Zr4N4AtI3 (P-1)

Zr4N4AtI3 was derived from HfNAt (Pmmn; itself a constructed crystal) by replacing Hf by Zr, then replacing 75% of the At by I in an ordered pattern, then rearranging the I and At atoms into a pattern of space group P-1.

r2SCAN+D3(BJ): meta-GGA DFT (VASP), gave the structure
HSE06+D3(BJ): hybrid DFT (VASP), at the r2SCAN+D3(BJ) geometry

Computing times, on virtual CPUs of a shared Intel Xeon server
Method | k-points | One run
r2SCAN+D3(BJ) (VASP) | 3×3×3 | 5.7 min on 12 CPUs
HSE06+D3(BJ) (VASP) | 2×2×2 | 21 min on 16 CPUs
One run is the wall time to compute the 24-atom cell from scratch, at fixed geometry with those k-points, plus any analysis of its bands, orbitals and charges, which differs between methods.

Spin-orbit coupling is left out of the properties listed below, though the crystal holds I. The formation energy's elemental references include the I2 molecule. Spin-orbit coupling splits the 6p bands of At by 2 eV or more, so the gaps, masses and densities of states of a method without it are rough.

Method | Band gap (eV) | Formation energy (eV/atom) | Volume per atom (Å³) | Harmonic-mean electron mass (m_e)
r2SCAN+D3(BJ) | 1.43 | −1.784 | 24.56 | 0.442
HSE06+D3(BJ) | 1.96 | n/a | n/a | n/a

In r2SCAN+D3(BJ) the gap is direct in this ordered cell; the valence edge is mainly At p and I p; the conduction edge is mainly Zr d.

At 0 K, the machine-learned potential PET-MAD-S 1.6+D3(BJ) finds no imaginary vibration at the zone centre.

data_Zr4N4AtI3
_symmetry_space_group_name_H-M 'P-1'
_symmetry_Int_Tables_number 2
_cell_length_a 7.516
_cell_length_b 8.208
_cell_length_c 10.397
_cell_angle_alpha 66.78
_cell_angle_beta 89.94
_cell_angle_gamma 89.95
loop_
_atom_site_label
_atom_site_fract_x
_atom_site_fract_y
_atom_site_fract_z
N1 0.125 0.6133 0.5236
N2 0.6249 0.1128 0.5239
N3 0.125 0.1129 0.524
N4 0.375 0.3872 0.4754
Zr1 0.3752 0.1697 0.4105
Zr2 0.1251 0.3305 0.5891
Zr3 0.875 0.1696 0.4108
Zr4 0.3753 0.6696 0.4107
I1 0.3748 0.2088 0.8295
I2 0.1253 0.2886 0.1698
I3 0.6252 0.2925 0.1697
At1 0.1256 0.792 0.16